Relaxed structures: Cmcm VB(001) on I4/mmm NbPd3(001)

5 cells of VB(001) on 4 of NbPd3(001), with [010] along [100]; the film is strained by +2.9% and −2.6% in the plane and −0.1% along its normal. The learned potential PET-MAD placed the film on the substrate, for up to three pairs of terminations. DFT then relaxed up to 6 Å on each side of the interface, with the rest of the substrate held and the rest of the film rigid, and the same atoms of each slab alone.

The interface (40 B, 12 Nb, 36 Pd and 40 V atoms), relaxed in r2SCAN+rVV10:
128
Lattice="-7.7926 0 0 -3.8963 -7.7926 0 0 0 35.84" pbc="T T F"
Pd -9.739 -7.79 6.828
Pd -5.843 -7.79 6.828
Pd -7.791 -5.842 6.829
Pd -3.895 -5.842 6.829
Pd -5.843 -3.894 6.828
Pd -1.946 -3.894 6.828
Pd -7.791 -1.946 6.829
Pd -3.895 -1.946 6.829
Nb -11.686 -7.789 8.676
Nb -7.79 -7.789 8.676
Pd -9.742 -5.842 8.696
Pd -5.846 -5.842 8.696
Nb -7.79 -3.892 8.676
Nb -3.893 -3.892 8.676
Pd -5.846 -1.946 8.696
Pd -1.95 -1.946 8.696
Pd -7.791 -5.844 10.704
Pd -3.894 -5.844 10.704
Pd -9.739 -3.896 10.703
Pd -5.843 -3.896 10.703
Pd -7.791 -1.948 10.704
Pd -3.894 -1.948 10.704
Pd -5.843 0 10.703
Pd -1.947 0 10.703
Pd -7.783 -7.79 12.675
Pd -3.906 -7.785 12.668
Nb -9.732 -5.844 12.696
Nb -5.851 -5.837 12.701
Pd -7.807 -3.918 12.705
Pd -3.898 -3.866 12.71
Nb -5.836 -1.945 12.695
Nb -1.955 -1.946 12.7
Pd -3.909 -5.873 14.55
Pd -7.805 -1.904 14.546
Pd -9.713 -7.791 14.611
Pd -5.874 -3.852 14.642
Pd -5.888 -7.787 14.716
Pd -7.764 -5.864 14.692
Pd -1.975 -3.928 14.661
Pd -3.865 -1.918 14.694
Pd -9.95 -5.969 16.642
Nb -4.142 -7.781 16.714
Pd -6.035 -1.822 16.658
Pd -5.171 -5.312 16.773
Pd -9.015 -2.464 16.788
Nb -3.88 -0.007 16.923
Nb -7.66 -4.662 17.106
Nb -3.722 -3.169 17.078
B -8.373 -6.247 18.682
B -4.475 -1.573 18.666
V -6.107 -6.311 18.846
B -4.45 -4.704 18.766
V -9.982 -4.631 18.816
V -6.089 -3.185 18.803
B -8.344 -3.108 18.775
V -2.211 -1.494 18.847
V -6.113 -0.011 18.786
B -0.551 -0.008 18.905
B -9.351 -6.237 20.188
V -3.778 -6.247 20.238
V -7.691 -4.701 20.2
B -5.439 -4.709 20.226
B -9.336 -3.101 20.229
V -3.792 -3.122 20.192
V -7.677 -1.572 20.242
B -5.454 -1.581 20.181
V -3.804 -0.016 20.166
B -1.547 -0.009 20.289
B -8.335 -6.248 21.682
V -6.078 -6.239 21.716
V -9.969 -4.684 21.699
B -4.436 -4.684 21.7
B -8.334 -3.128 21.703
V -6.075 -3.124 21.695
B -4.438 -1.568 21.678
V -2.18 -1.571 21.716
V -6.071 -0.011 21.697
B -0.539 -0.008 21.734
B -9.329 -6.246 23.167
V -3.79 -6.244 23.18
V -7.691 -4.687 23.167
B -5.433 -4.683 23.175
B -9.33 -3.13 23.177
V -3.794 -3.129 23.166
V -7.686 -1.571 23.181
B -5.432 -1.569 23.167
V -3.794 -0.013 23.159
B -1.541 -0.01 23.187
B -8.334 -6.245 24.642
V -6.079 -6.242 24.644
V -9.975 -4.684 24.644
B -4.438 -4.686 24.642
B -8.334 -3.127 24.642
V -6.079 -3.125 24.644
B -4.438 -1.569 24.642
V -2.182 -1.567 24.644
V -6.078 -0.008 24.644
B -0.541 -0.01 24.642
B -9.333 -6.245 26.114
V -3.802 -6.244 26.109
V -7.698 -4.685 26.109
B -5.437 -4.686 26.114
B -9.333 -3.127 26.114
V -3.802 -3.127 26.109
V -7.698 -1.568 26.109
B -5.437 -1.569 26.114
V -3.802 -0.01 26.109
B -1.54 -0.01 26.114
B -8.315 -6.245 27.588
V -6.081 -6.245 27.622
V -9.977 -4.686 27.622
B -4.418 -4.687 27.588
B -8.315 -3.128 27.588
V -6.081 -3.128 27.622
B -4.418 -1.57 27.588
V -2.184 -1.569 27.622
V -6.081 -0.011 27.622
B -0.522 -0.011 27.588
B -9.285 -6.246 29.017
V -3.859 -6.246 29.027
V -7.756 -4.687 29.027
B -5.389 -4.687 29.017
B -9.285 -3.129 29.017
V -3.859 -3.129 29.027
V -7.756 -1.57 29.027
B -5.389 -1.57 29.017
V -3.859 -0.012 29.027
B -1.492 -0.012 29.017

The strained slab of Cmcm VB(001) alone (40 B and 40 V atoms), relaxed in r2SCAN+rVV10:
80
Lattice="-7.7926 0 0 -3.8963 -7.7926 0 0 0 24" pbc="T T F"
V -9.937 -7.791 6.91
B -4.488 -7.789 6.896
B -8.384 -6.231 6.896
V -6.04 -6.233 6.91
V -9.937 -4.674 6.91
B -4.488 -4.672 6.896
B -8.384 -3.114 6.896
V -6.04 -3.116 6.91
B -4.488 -1.555 6.896
V -2.144 -1.557 6.91
B -5.467 -7.791 8.33
B -9.363 -6.232 8.33
V -3.808 -6.235 8.28
V -7.704 -4.677 8.28
B -5.467 -4.674 8.33
V -3.808 -3.118 8.28
B -1.57 -3.115 8.33
V -7.704 -1.56 8.28
B -5.467 -1.556 8.33
V -3.807 -0.001 8.28
V -9.972 -7.789 9.795
B -4.445 -7.788 9.796
B -8.342 -6.23 9.796
V -6.076 -6.23 9.795
V -9.972 -4.672 9.795
B -4.445 -4.671 9.796
B -8.342 -3.113 9.796
V -6.076 -3.113 9.795
B -4.445 -1.554 9.796
V -2.18 -1.555 9.795
V -7.702 -7.791 11.264
B -5.445 -7.791 11.27
B -9.342 -6.233 11.27
V -3.806 -6.233 11.264
V -7.702 -4.674 11.264
B -5.445 -4.674 11.27
B -9.342 -3.116 11.27
V -3.806 -3.116 11.264
V -7.702 -1.557 11.264
B -5.445 -1.557 11.27
V -9.987 -7.788 12.737
B -4.449 -7.791 12.735
B -8.346 -6.232 12.735
V -6.09 -6.23 12.737
V -9.987 -4.671 12.737
B -4.449 -4.674 12.735
B -8.346 -3.115 12.735
V -6.09 -3.113 12.737
B -4.449 -1.556 12.735
V -2.194 -1.554 12.737
V -7.71 -7.79 14.202
B -5.449 -7.791 14.207
B -9.345 -6.232 14.207
V -3.814 -6.231 14.202
V -7.71 -4.673 14.202
B -5.449 -4.673 14.207
B -9.345 -3.115 14.207
V -3.814 -3.114 14.202
V -7.71 -1.556 14.202
B -5.449 -1.556 14.207
V -9.989 -7.791 15.715
B -4.43 -7.791 15.681
B -8.327 -6.233 15.681
V -6.093 -6.232 15.715
V -9.989 -4.674 15.715
B -4.43 -4.674 15.681
B -8.326 -3.116 15.681
V -6.093 -3.115 15.715
B -4.43 -1.557 15.681
V -2.196 -1.557 15.715
V -7.768 -7.792 17.12
B -5.401 -7.792 17.11
B -9.297 -6.233 17.11
V -3.871 -6.233 17.12
V -7.768 -4.675 17.12
B -5.401 -4.675 17.11
B -9.297 -3.116 17.11
V -3.871 -3.116 17.12
V -7.768 -1.558 17.12
B -5.401 -1.558 17.11
